Relaxed structures from a DFT study of a Ge dangling bond (backed by two Ge and one Si) near the interface of SiO2 on relaxed Si0.25Ge0.75(001)

They can include metastable forms and reference structures, such as a clean host or a free molecule. Learned potentials proposed many of the starting structures, and made any amorphous part.

A reaction's end (Ge70H5O73Si66, net moment 1 μB), relaxed in r2SCAN:
214
Lattice="11.2212 0 0 0 11.2212 0 0.0683 0.5976 30.4881" pbc="T T T"
O 10.581 5.549 0.079
O 2.733 8.619 0.052
O 11.149 0.301 0.377
Si 4.632 5.391 0.373
O 3.648 11.206 0.441
Ge 6.674 1.243 0.478
O 5.516 9.379 0.461
Ge 1.554 7.385 0.602
Si 6.772 6.418 0.737
Si 0.993 1.471 0.817
Si 10.055 10.393 0.848
Si 9.658 4.477 0.882
Si 5.939 8.411 1.709
Si 2.796 0.38 1.814
Ge 5.623 2.997 1.896
Ge 8.317 0.237 2.043
Ge 2.849 5.802 1.951
Ge 0.01 8.66 2.036
Ge 11.067 3.024 2.105
Ge 8.351 5.727 2.331
Ge 4.19 1.621 3.327
Ge 4.305 7.298 3.258
Ge 7.051 9.849 3.347
Ge 1.58 10.037 3.304
Ge 1.434 4.38 3.386
Ge 9.709 1.612 3.524
Ge 9.828 7.269 3.482
Ge 6.983 4.208 3.567
Ge 5.584 0.094 4.715
Si 2.91 8.637 4.741
Ge 0.04 0.146 4.751
Si 2.834 2.99 4.781
Ge 0.02 5.79 4.816
Ge 5.56 5.771 4.778
Si 8.454 8.626 4.865
Si 8.419 2.955 4.984
Ge 1.481 7.234 6.132
Ge 6.994 1.5 6.198
Ge 1.429 1.596 6.153
Si 4.178 4.378 6.171
Si 9.839 4.385 6.218
Ge 7.035 7.18 6.164
Si 4.214 9.98 6.171
Si 9.859 9.991 6.181
Ge 2.836 0.161 7.564
Ge 0.018 2.987 7.581
Ge 5.586 2.974 7.559
Ge 2.822 5.779 7.571
Ge 8.444 5.777 7.591
Ge 0.03 8.602 7.569
Ge 5.615 8.602 7.56
Ge 8.463 11.354 7.59
Ge 4.2 1.588 9.017
Ge 9.836 1.58 9.007
Ge 7.043 4.34 8.997
Ge 1.432 4.368 9.009
Ge 4.215 7.2 8.994
Ge 9.827 7.205 9.01
Ge 1.448 9.977 9.016
Ge 7.046 9.961 9.005
Si 2.838 3.002 10.405
Si 8.463 2.974 10.393
Ge 11.209 5.746 10.409
Ge 5.604 5.757 10.389
Si 2.849 8.588 10.406
Si 8.429 8.595 10.399
Ge 5.633 11.385 10.41
Ge 11.24 11.379 10.427
Si 9.8 9.965 11.75
Ge 1.46 1.616 11.804
Ge 7.077 1.603 11.798
Si 9.815 4.333 11.785
Si 4.206 4.371 11.776
Ge 1.443 7.159 11.766
Ge 7.027 7.186 11.774
Si 4.234 9.967 11.763
Ge 8.418 5.727 13.149
Ge 11.175 8.546 13.094
Ge 11.238 3.011 13.223
Ge 5.65 3.057 13.167
Ge 2.82 5.718 13.211
Ge 5.584 8.575 13.193
Ge 2.903 11.391 13.157
Ge 8.478 11.369 13.191
Ge 1.386 9.961 14.421
Ge 4.337 1.608 14.585
Ge 9.838 1.604 14.639
Ge 9.831 7.089 14.557
Ge 4.137 7.189 14.637
Ge 7.082 9.92 14.584
Ge 1.444 4.343 14.734
Ge 6.993 4.464 14.687
Si 8.507 8.526 15.933
Si 2.661 8.597 15.917
Si 8.425 3.024 15.988
Ge 0.079 11.348 15.957
Ge 5.755 11.365 16.002
Si 2.881 2.873 16.052
Ge 11.238 5.818 16.138
Ge 5.56 5.922 16.146
Ge 3.767 10.37 17.034
Si 2.037 0.859 17.128
Si 10.309 9.51 17.111
Si 7.217 1.55 17.338
Si 0.835 7.835 17.255
Si 4.266 4.299 17.389
Si 7.059 7.389 17.429
Ge 9.899 4.21 17.492
H 10.919 3.165 17.972
O 8.428 0.903 18.278
O 7.735 6.278 18.399
Si 5.554 2.667 18.543
O 3.298 5.078 18.511
O 6.492 8.557 18.452
H 3.966 10.013 18.503
O 9.891 9.934 18.653
O 1.86 0.801 18.789
O 1.031 7.71 18.904
O 4.365 1.613 18.975
Si 8.884 5.509 19.234
Si 9.012 11.085 19.375
Si 2.93 1.586 19.721
O 0.892 5.225 19.663
Si 2.38 4.623 19.769
O 9.947 6.62 19.774
O 2.272 3.04 19.857
O 6.246 3.162 19.923
Si 6.659 9.164 19.948
Si 0.329 6.714 19.972
O 7.707 10.388 20.041
O 9.976 0.618 20.46
O 8.164 4.832 20.529
O 5.214 9.69 20.494
Si 6.716 4.263 20.989
O 5.583 5.418 21.018
O 7.159 8.005 20.985
O 3.196 0.987 21.181
O 2.983 5.114 21.174
O 3.973 7.501 21.258
O 0.675 7.177 21.476
Si 4.231 5.968 21.697
Si 4.426 8.979 21.729
Si 10.565 11.468 21.935
O 3.13 9.812 22.193
O 10.051 9.957 22.164
O 0.955 11.445 22.178
O 6.84 3.502 22.395
Si 2.564 11.329 22.368
Si 6.95 7.974 22.595
O 5.548 8.761 22.909
O 9.918 1.25 23.018
O 6.921 6.452 23.128
Si 0.515 6.908 23.057
O 4.249 5.818 23.307
O 11.008 5.496 23.35
O 8.162 8.653 23.37
Si 9.674 9.143 23.495
O 10.784 8.016 23.728
O 3.109 0.624 23.802
O 1.942 6.956 23.793
Si 6.571 3.055 23.918
O 5.19 2.24 24.076
O 7.722 2.006 24.344
Si 9.334 1.965 24.342
O 9.853 3.471 24.353
Si 3.232 6.287 24.481
Si 10.147 5.01 24.63
Si 7.19 5.929 24.645
O 6.587 4.427 24.803
O 8.79 5.861 24.84
O 9.659 10.078 24.779
Si 4.086 1.362 24.866
O 2.859 4.993 25.359
O 3.936 7.404 25.406
O 9.824 1.233 25.703
O 3.163 2.397 25.689
O 6.538 7.019 25.663
O 4.772 11.555 25.931
O 11.014 5.166 25.98
Si 10.229 10.921 25.991
O 0.624 10.778 26.094
Si 3.255 3.835 26.403
Si 5.193 7.578 26.412
O 5.214 9.133 26.888
O 4.719 4.07 27.044
Si 4.524 10.574 27.215
O 9.598 10.329 27.36
O 2.911 10.45 27.38
Si 1.429 11.046 27.476
O 2.235 3.845 27.634
Si 10.775 5.108 27.57
O 5.009 6.62 27.7
O 1.316 1.394 27.793
O 9.281 5.621 27.934
O 10.976 3.589 28.136
Si 5.298 5.088 28.155
O 6.879 4.766 28.255
O 0.623 6.129 28.253
Si 1.199 2.882 28.387
O 5.061 11.177 28.637
Si 10.308 9.77 28.699
O 0.658 10.241 28.665
O 10.342 8.17 28.847
Si 8.112 5.447 29.037
Si 0.174 7.091 29.483
O 4.633 4.88 29.616
O 7.584 6.844 29.719
H 7.499 2.371 29.757
H 2.356 9.765 29.882
O 9.505 10.398 29.943
O 1.564 2.83 29.951
O 8.69 4.482 30.227
H 4.284 7.25 30.152
Si 5.149 11.379 30.27

A reaction's end (Ge70H5O73Si66, net moment 1 μB), relaxed in r2SCAN:
214
Lattice="11.2212 0 0 0 11.2212 0 0.0683 0.5976 30.4881" pbc="T T T"
O 10.445 5.579 0.045
H 3.579 8.669 0.093
O 11.155 0.314 0.333
O 3.542 11.186 0.385
Ge 6.696 1.144 0.536
O 5.153 9.268 0.527
Si 4.851 4.82 0.73
Si 6.681 6.396 0.684
Ge 1.459 7.173 0.667
Si 0.963 1.503 0.808
Si 10.097 10.384 0.844
Si 9.58 4.481 0.89
Si 5.875 8.345 1.731
Si 2.762 0.413 1.81
Ge 5.695 2.938 1.915
Ge 2.988 5.733 1.92
Ge 8.367 0.177 2.041
Ge 0.064 8.684 2.011
Ge 11.039 3.054 2.092
Ge 8.283 5.768 2.315
Ge 4.188 1.619 3.32
Ge 4.321 7.252 3.306
Ge 7.044 9.818 3.316
Ge 1.604 10.045 3.316
Ge 1.451 4.391 3.353
Ge 9.842 7.267 3.441
Ge 9.72 1.604 3.521
Ge 7.005 4.202 3.588
Ge 0.042 0.139 4.744
Ge 5.59 0.094 4.677
Si 2.917 8.629 4.745
Si 2.833 2.996 4.763
Ge 5.567 5.737 4.807
Ge 0.035 5.79 4.779
Si 8.458 8.61 4.833
Si 8.44 2.951 4.981
Ge 1.444 1.587 6.141
Ge 1.475 7.233 6.124
Ge 7.002 1.493 6.183
Si 4.17 4.358 6.181
Si 9.868 4.381 6.204
Ge 7.059 7.161 6.16
Si 4.239 9.978 6.154
Si 9.852 9.979 6.162
Ge 2.856 0.152 7.549
Ge 5.638 8.601 7.541
Ge 0.036 2.986 7.568
Ge 5.592 2.96 7.553
Ge 2.821 5.778 7.564
Ge 8.471 5.764 7.583
Ge 0.026 8.598 7.559
Ge 8.467 11.35 7.575
Ge 4.209 1.579 9.014
Ge 9.845 1.579 8.991
Ge 7.055 4.333 8.984
Ge 1.44 4.365 9.007
Ge 4.226 7.202 8.976
Ge 9.836 7.198 9.011
Ge 1.456 9.973 8.999
Ge 7.057 9.957 8.998
Si 2.849 2.999 10.399
Si 8.474 2.971 10.383
Ge 11.219 5.743 10.409
Ge 5.614 5.755 10.373
Si 2.859 8.587 10.392
Si 8.437 8.591 10.394
Ge 0.028 11.378 10.411
Ge 5.644 11.38 10.407
Si 9.812 9.964 11.741
Ge 1.466 1.614 11.796
Ge 7.089 1.602 11.793
Si 9.822 4.329 11.779
Si 4.218 4.37 11.768
Ge 1.458 7.158 11.761
Ge 7.032 7.183 11.767
Si 4.241 9.964 11.756
Ge 8.425 5.725 13.143
Ge 11.186 8.547 13.089
Ge 11.246 3.01 13.217
Ge 5.662 3.058 13.163
Ge 2.833 5.717 13.207
Ge 5.591 8.573 13.187
Ge 2.911 11.39 13.15
Ge 8.491 11.368 13.186
Ge 1.396 9.963 14.419
Ge 4.344 1.61 14.58
Ge 9.848 1.603 14.638
Ge 9.839 7.088 14.551
Ge 4.146 7.189 14.636
Ge 7.09 9.92 14.577
Ge 1.454 4.342 14.729
Ge 7.002 4.465 14.686
Si 8.513 8.525 15.929
Si 2.67 8.599 15.916
Si 8.434 3.024 15.988
Ge 0.09 11.35 15.958
Ge 5.763 11.367 15.996
Si 2.89 2.874 16.051
Ge 11.247 5.819 16.135
Ge 5.57 5.925 16.148
Ge 3.778 10.371 17.033
Si 2.049 0.86 17.132
Si 10.317 9.507 17.102
Si 7.223 1.551 17.336
Si 0.843 7.837 17.253
Si 4.273 4.301 17.39
Si 7.068 7.39 17.434
Ge 9.909 4.212 17.492
H 10.93 3.17 17.976
O 8.433 0.899 18.276
O 7.744 6.277 18.403
Si 5.563 2.671 18.546
O 3.309 5.082 18.516
O 6.505 8.554 18.468
H 3.981 10.013 18.502
O 9.892 9.923 18.645
O 1.873 0.807 18.795
O 1.039 7.717 18.905
O 4.378 1.619 18.994
Si 8.896 5.511 19.235
Si 9.021 11.079 19.366
Si 2.938 1.595 19.73
O 0.904 5.237 19.678
Si 2.391 4.632 19.775
O 9.956 6.626 19.777
O 2.279 3.049 19.864
O 6.256 3.175 19.924
Si 0.336 6.726 19.976
Si 6.67 9.166 19.961
O 7.72 10.388 20.049
O 9.998 0.607 20.444
O 8.177 4.841 20.536
O 5.226 9.698 20.506
Si 6.73 4.27 20.994
O 5.598 5.425 21.041
O 7.165 8.015 21.01
O 3.195 1.003 21.197
O 2.998 5.123 21.18
O 3.986 7.511 21.273
O 0.674 7.198 21.481
Si 4.242 5.977 21.711
Si 4.434 8.992 21.741
Si 10.571 11.461 21.924
O 3.14 9.826 22.206
O 10.046 9.955 22.164
O 0.957 11.441 22.194
O 6.86 3.505 22.4
Si 2.568 11.34 22.382
Si 6.949 7.989 22.619
O 5.549 8.781 22.929
O 9.907 1.246 22.993
Si 0.524 6.939 23.065
O 6.904 6.471 23.161
O 4.247 5.832 23.323
O 11.036 5.521 23.373
O 8.16 8.666 23.401
Si 9.673 9.159 23.507
O 10.785 8.035 23.744
O 3.108 0.637 23.821
O 1.956 7.016 23.792
Si 6.582 3.053 23.918
O 5.192 2.251 24.069
O 7.718 1.986 24.349
Si 9.331 1.973 24.309
O 9.807 3.492 24.26
Si 3.221 6.305 24.486
Si 10.135 5.009 24.612
Si 7.188 5.928 24.666
O 6.603 4.417 24.815
O 8.792 5.879 24.838
O 9.666 10.107 24.785
Si 4.09 1.388 24.874
O 2.786 5.006 25.327
O 3.935 7.38 25.454
O 9.87 1.275 25.673
O 3.182 2.43 25.702
O 6.533 6.987 25.716
O 10.97 5.078 25.986
Si 10.256 10.96 25.979
O 4.784 11.595 25.954
O 0.65 10.79 26.082
Si 3.201 3.879 26.397
Si 5.197 7.586 26.447
O 5.24 9.159 26.861
O 4.63 4.202 27.07
Si 4.545 10.587 27.212
O 2.932 10.443 27.377
O 9.639 10.396 27.366
Si 1.451 11.043 27.466
O 2.156 3.856 27.604
Si 10.705 5.027 27.569
O 1.335 1.38 27.808
O 5.005 6.716 27.799
O 9.204 5.534 27.918
O 10.919 3.518 28.154
Si 5.216 5.161 28.227
O 0.548 6.056 28.249
O 6.775 4.74 28.327
Si 1.172 2.869 28.391
Si 10.336 9.774 28.684
O 0.706 10.212 28.662
O 5.059 11.134 28.671
O 10.349 8.167 28.759
Si 8.052 5.405 29.047
Si 0.103 7.052 29.444
H 7.411 2.246 29.738
O 4.506 4.968 29.666
O 7.559 6.828 29.696
H 2.343 9.662 29.715
O 1.567 2.853 29.947
O 9.541 10.363 29.947
O 8.626 4.443 30.243
O 2.814 8.936 30.161
Si 5.099 11.36 30.308

A reaction's end (Ge70H5O73Si66, net moment 1 μB), relaxed in r2SCAN:
214
Lattice="11.2212 0 0 0 11.2212 0 0.0683 0.5976 30.4881" pbc="T T T"
O 10.565 5.542 0.052
O 3.557 0.011 0.417
O 11.117 0.347 0.358
Si 6.492 6.504 0.39
Ge 6.676 1.21 0.497
Ge 1.615 7.345 0.474
Si 4.78 4.798 0.656
O 5.422 9.483 0.736
Si 0.936 1.528 0.828
Si 10.075 10.385 0.826
Si 9.6 4.516 0.861
Si 2.751 0.422 1.816
Ge 5.673 2.971 1.915
Ge 2.906 5.788 1.854
Si 5.886 8.438 1.903
Ge 8.325 0.2 2.029
Ge 0.086 8.655 1.954
Ge 11.013 3.083 2.134
Ge 8.228 5.888 2.176
Ge 4.173 1.643 3.322
Ge 1.441 4.431 3.344
Ge 4.235 7.277 3.301
Ge 1.569 10.054 3.293
Ge 9.82 7.297 3.394
Ge 7.073 9.881 3.425
Ge 9.679 1.62 3.518
Ge 7.006 4.303 3.516
Ge 5.572 0.145 4.723
Ge 0.026 0.163 4.738
Si 2.823 3.031 4.761
Ge 5.544 5.787 4.786
Ge 11.223 5.817 4.768
Si 2.873 8.662 4.757
Si 8.409 3.015 4.946
Si 8.495 8.635 4.868
Ge 1.428 1.617 6.131
Ge 1.438 7.262 6.128
Ge 6.983 1.564 6.185
Si 4.165 4.396 6.175
Si 9.842 4.411 6.195
Ge 7.045 7.195 6.151
Si 4.213 10.002 6.161
Si 9.866 10.013 6.19
Ge 5.619 8.622 7.545
Ge 2.83 0.182 7.555
Ge 8.451 0.172 7.566
Ge 5.572 3.002 7.569
Ge 11.237 3.008 7.563
Ge 2.8 5.806 7.557
Ge 8.443 5.789 7.583
Ge 0.018 8.627 7.588
Ge 4.193 1.603 9.017
Ge 9.833 1.601 8.994
Ge 1.426 4.385 9.001
Ge 7.041 4.36 8.997
Ge 4.21 7.22 8.977
Ge 9.816 7.22 9.013
Ge 1.45 9.997 9.018
Ge 7.044 9.989 8.991
Si 2.83 3.019 10.401
Si 8.46 2.989 10.389
Ge 5.596 5.776 10.382
Ge 11.203 5.76 10.407
Si 2.851 8.605 10.403
Si 8.42 8.616 10.393
Ge 5.628 11.399 10.408
Ge 11.234 11.398 10.421
Si 9.797 9.979 11.745
Ge 1.454 1.631 11.802
Ge 7.076 1.616 11.796
Si 9.812 4.344 11.784
Si 4.203 4.385 11.773
Ge 1.444 7.172 11.763
Ge 7.018 7.204 11.769
Si 4.234 9.98 11.764
Ge 8.411 5.74 13.142
Ge 11.173 8.559 13.091
Ge 11.234 3.023 13.224
Ge 5.647 3.069 13.166
Ge 2.818 5.729 13.213
Ge 5.58 8.586 13.195
Ge 2.899 11.404 13.155
Ge 8.476 11.379 13.192
Ge 1.387 9.971 14.421
Ge 4.335 1.618 14.585
Ge 9.839 1.612 14.643
Ge 9.829 7.095 14.551
Ge 4.138 7.195 14.643
Ge 7.081 9.926 14.584
Ge 1.444 4.349 14.736
Ge 6.994 4.473 14.687
Si 8.503 8.527 15.932
Si 2.66 8.605 15.918
Si 8.424 3.031 15.992
Ge 0.08 11.356 15.962
Ge 5.754 11.372 16
Si 2.881 2.879 16.058
Ge 11.233 5.823 16.136
Ge 5.563 5.926 16.155
Ge 3.769 10.375 17.037
Si 2.039 0.864 17.139
Si 10.308 9.509 17.101
Si 7.22 1.549 17.34
Si 0.833 7.838 17.251
Si 4.271 4.297 17.397
Si 7.067 7.387 17.443
Ge 9.9 4.214 17.498
H 10.925 3.169 17.967
O 8.436 0.899 18.274
O 7.743 6.277 18.416
O 3.312 5.075 18.526
O 6.505 8.555 18.47
H 3.976 10.015 18.505
Si 5.56 2.661 18.55
O 9.883 9.917 18.645
O 1.866 0.804 18.801
O 1.027 7.711 18.9
O 4.371 1.612 18.993
Si 8.889 5.504 19.252
Si 9.02 11.078 19.369
Si 2.935 1.585 19.738
O 0.904 5.228 19.669
Si 2.39 4.623 19.782
O 9.955 6.612 19.797
O 2.28 3.04 19.875
O 6.259 3.157 19.926
Si 0.338 6.716 19.977
Si 6.672 9.166 19.964
O 7.715 10.394 20.049
O 10.005 0.597 20.445
O 8.17 4.823 20.548
O 5.226 9.69 20.508
Si 6.722 4.248 21.004
O 5.594 5.407 21.034
O 7.177 8.016 21.01
O 3.197 0.987 21.202
O 2.992 5.117 21.188
O 3.996 7.496 21.272
O 0.701 7.187 21.475
Si 4.245 5.962 21.713
Si 4.439 8.977 21.742
Si 10.577 11.438 21.923
O 10.066 9.923 22.144
O 3.136 9.803 22.197
O 0.963 11.429 22.201
O 6.824 3.476 22.407
Si 2.574 11.318 22.387
Si 6.961 7.984 22.619
O 5.557 8.769 22.928
O 9.899 1.21 22.993
O 6.922 6.46 23.147
Si 0.539 6.908 23.055
O 11.047 5.486 23.334
O 4.261 5.812 23.323
O 8.171 8.665 23.403
Si 9.694 9.136 23.495
O 10.79 7.996 23.73
O 3.132 0.592 23.825
O 1.964 6.977 23.799
Si 6.575 3.033 23.936
O 5.194 2.223 24.131
O 9.815 3.463 24.241
Si 9.332 1.947 24.308
O 7.72 1.969 24.349
Si 3.235 6.273 24.492
Si 10.154 4.98 24.582
Si 7.21 5.916 24.653
O 6.617 4.41 24.812
O 8.815 5.857 24.813
O 9.728 10.092 24.763
Si 4.084 1.339 24.908
O 2.812 4.967 25.328
O 3.951 7.348 25.457
O 9.864 1.254 25.675
O 3.138 2.378 25.699
O 6.56 6.986 25.694
O 11.01 5.052 25.943
Si 10.269 10.943 25.983
O 4.752 11.548 26.006
O 0.663 10.812 26.12
Si 3.215 3.828 26.39
Si 5.218 7.543 26.45
O 5.234 9.106 26.903
O 4.672 4.097 27.027
O 9.614 10.347 27.34
Si 4.535 10.531 27.273
O 2.921 10.378 27.441
Si 10.733 5.001 27.526
Si 1.453 11.021 27.52
O 2.205 3.843 27.628
O 9.208 5.44 27.844
O 5.051 6.609 27.759
O 1.405 1.359 27.879
O 10.962 3.496 28.113
Si 5.239 5.057 28.194
O 0.537 6.068 28.201
Si 1.208 2.862 28.409
O 6.788 4.612 28.353
Si 10.297 9.755 28.68
O 0.652 10.203 28.675
O 5.066 11.082 28.722
O 10.314 8.15 28.801
Si 8.094 5.297 29.006
Si 0.139 7.056 29.425
O 4.47 4.874 29.609
O 7.644 6.717 29.636
H 2.586 9.531 29.591
H 7.467 2.33 29.754
O 9.502 10.388 29.928
O 1.546 2.893 29.979
H 5.723 8.035 30.052
O 8.728 4.384 30.209
O 2.964 9.015 30.312
Si 5.098 11.378 30.349

A reaction's end (Ge70H5O73Si66, net moment 1 μB), relaxed in HSE06:
214
Lattice="11.2212 0 0 0 11.2212 0 0.0683 0.5976 30.4881" pbc="T T T"
O 10.588 5.564 0.109
O 11.137 0.318 0.381
O 5.373 9.276 0.446
Ge 6.684 1.18 0.512
Ge 1.724 7.485 0.494
O 3.595 11.108 0.466
Si 4.806 4.835 0.735
Si 0.979 1.482 0.809
Si 6.697 6.378 0.764
Si 10.086 10.372 0.845
Si 9.654 4.503 0.903
Si 5.894 8.376 1.745
Si 2.76 0.369 1.826
Ge 5.665 2.936 1.935
Ge 2.901 5.824 1.872
Ge 8.347 0.195 2.04
Ge 0.082 8.638 1.976
Ge 11.069 3.04 2.114
Ge 8.33 5.748 2.35
Ge 4.162 1.609 3.336
Ge 1.462 4.412 3.35
Ge 4.295 7.265 3.29
Ge 7.048 9.837 3.338
Ge 1.569 10.026 3.319
Ge 9.716 1.605 3.523
Ge 9.845 7.288 3.46
Ge 7.012 4.188 3.595
Ge 5.578 0.094 4.695
Si 2.913 8.63 4.746
Ge 0.036 0.139 4.752
Si 2.824 3.008 4.772
Ge 5.569 5.748 4.793
Ge 0.028 5.791 4.788
Si 8.457 8.619 4.854
Si 8.44 2.943 4.997
Ge 1.431 1.597 6.144
Ge 1.474 7.23 6.128
Ge 6.995 1.49 6.194
Si 4.175 4.367 6.178
Si 9.858 4.386 6.21
Ge 7.048 7.169 6.161
Si 4.224 9.977 6.162
Si 9.851 9.988 6.178
Ge 5.621 8.598 7.55
Ge 2.842 0.159 7.552
Ge 0.025 2.988 7.576
Ge 5.588 2.965 7.556
Ge 2.82 5.777 7.567
Ge 8.457 5.769 7.585
Ge 0.026 8.6 7.562
Ge 8.46 11.349 7.588
Ge 4.202 1.582 9.015
Ge 9.838 1.581 8.999
Ge 7.049 4.336 8.989
Ge 1.437 4.364 9.009
Ge 4.216 7.2 8.985
Ge 9.83 7.202 9.009
Ge 1.451 9.976 9.006
Ge 7.049 9.954 9.004
Si 2.842 2.999 10.402
Si 8.467 2.974 10.386
Ge 11.213 5.744 10.406
Ge 5.608 5.756 10.378
Si 2.852 8.589 10.398
Si 8.432 8.591 10.397
Ge 0.022 11.38 10.417
Ge 5.636 11.38 10.406
Si 9.804 9.965 11.739
Ge 1.462 1.614 11.8
Ge 7.081 1.602 11.789
Si 9.817 4.333 11.778
Si 4.211 4.371 11.767
Ge 1.448 7.16 11.761
Ge 7.027 7.184 11.771
Si 4.235 9.965 11.757
Ge 8.421 5.726 13.144
Ge 11.178 8.549 13.087
Ge 11.239 3.014 13.216
Ge 5.654 3.058 13.157
Ge 2.825 5.719 13.203
Ge 5.584 8.576 13.189
Ge 2.907 11.388 13.152
Ge 8.483 11.369 13.18
Ge 1.39 9.96 14.417
Ge 4.341 1.609 14.576
Ge 9.84 1.604 14.631
Ge 9.833 7.095 14.55
Ge 4.135 7.192 14.637
Ge 7.086 9.924 14.575
Ge 1.446 4.347 14.725
Ge 6.997 4.461 14.68
Si 8.511 8.534 15.927
Si 2.657 8.6 15.918
Ge 0.087 11.354 15.944
Si 2.884 2.875 16.035
Si 8.428 3.021 15.983
Ge 5.76 11.371 15.994
Ge 11.238 5.824 16.127
Ge 5.567 5.922 16.136
Ge 3.77 10.377 17.023
Si 2.045 0.868 17.116
Si 10.313 9.522 17.102
Si 7.218 1.556 17.34
Si 0.828 7.84 17.255
Si 4.267 4.295 17.369
Si 7.066 7.389 17.418
Ge 9.911 4.206 17.477
H 10.929 3.161 17.958
O 8.415 0.919 18.299
O 7.758 6.279 18.372
O 6.495 8.547 18.449
Si 5.545 2.669 18.53
O 3.301 5.074 18.488
H 3.97 10.02 18.494
O 9.896 9.962 18.637
O 1.861 0.821 18.775
O 1.015 7.706 18.903
O 4.362 1.611 18.956
Si 8.888 5.499 19.216
Si 9.013 11.093 19.378
O 0.9 5.221 19.642
Si 2.933 1.593 19.711
Si 2.39 4.629 19.75
O 9.949 6.598 19.778
O 2.29 3.05 19.856
O 6.209 3.176 19.915
Si 6.66 9.161 19.939
Si 0.327 6.7 19.968
O 7.716 10.374 20.033
O 9.971 0.616 20.475
O 8.152 4.819 20.496
O 5.218 9.694 20.479
Si 6.708 4.265 20.974
O 5.589 5.429 21.035
O 7.148 8.008 20.983
O 2.993 5.14 21.145
O 3.202 1.002 21.173
O 3.984 7.52 21.272
O 0.669 7.142 21.478
Si 4.232 5.983 21.694
Si 4.434 9.002 21.724
Si 10.579 11.479 21.945
O 3.145 9.84 22.192
O 10.087 9.966 22.183
O 0.969 11.473 22.177
O 6.853 3.505 22.377
Si 2.575 11.354 22.369
Si 6.946 7.998 22.59
O 5.555 8.798 22.904
O 9.934 1.254 23.035
O 6.904 6.486 23.143
Si 0.508 6.893 23.061
O 4.222 5.821 23.301
O 8.164 8.679 23.347
O 11.025 5.477 23.38
Si 9.679 9.143 23.494
O 10.76 7.991 23.713
O 3.119 0.649 23.804
O 1.931 6.978 23.803
Si 6.58 3.06 23.895
O 5.215 2.225 24.047
O 7.744 2.038 24.335
Si 9.35 1.959 24.362
O 9.912 3.447 24.412
Si 3.217 6.294 24.477
Si 7.184 5.924 24.637
Si 10.156 4.999 24.655
O 6.562 4.431 24.779
O 8.778 5.824 24.82
O 9.657 10.047 24.794
Si 4.11 1.377 24.862
O 2.835 5.01 25.359
O 3.946 7.392 25.409
O 9.785 1.198 25.72
O 3.221 2.434 25.689
O 6.545 6.999 25.683
O 4.801 11.584 25.937
O 10.984 5.208 26.017
Si 10.212 10.892 26.008
O 0.604 10.776 26.103
Si 3.244 3.865 26.41
Si 5.208 7.604 26.39
O 5.223 9.16 26.848
O 4.681 4.168 27.083
Si 4.515 10.592 27.205
O 2.907 10.496 27.315
O 9.584 10.283 27.367
Si 1.419 11.048 27.48
O 2.21 3.841 27.623
Si 10.752 5.125 27.605
O 5.02 6.699 27.737
O 1.295 1.399 27.78
O 9.25 5.624 27.968
O 10.957 3.597 28.143
Si 5.274 5.151 28.206
O 6.836 4.776 28.323
O 0.61 6.125 28.289
Si 1.176 2.88 28.38
Si 10.319 9.761 28.709
O 0.653 10.248 28.662
O 5.043 11.156 28.654
H 4.037 7.647 28.892
O 10.368 8.169 28.898
Si 8.092 5.455 29.077
O 3.633 8.361 29.408
Si 0.212 7.1 29.53
O 4.557 5.02 29.645
H 7.428 2.323 29.746
O 7.522 6.837 29.753
O 1.56 2.827 29.94
H 4.35 8.775 29.907
O 9.509 10.404 29.942
O 8.677 4.495 30.26
Si 5.111 11.347 30.291
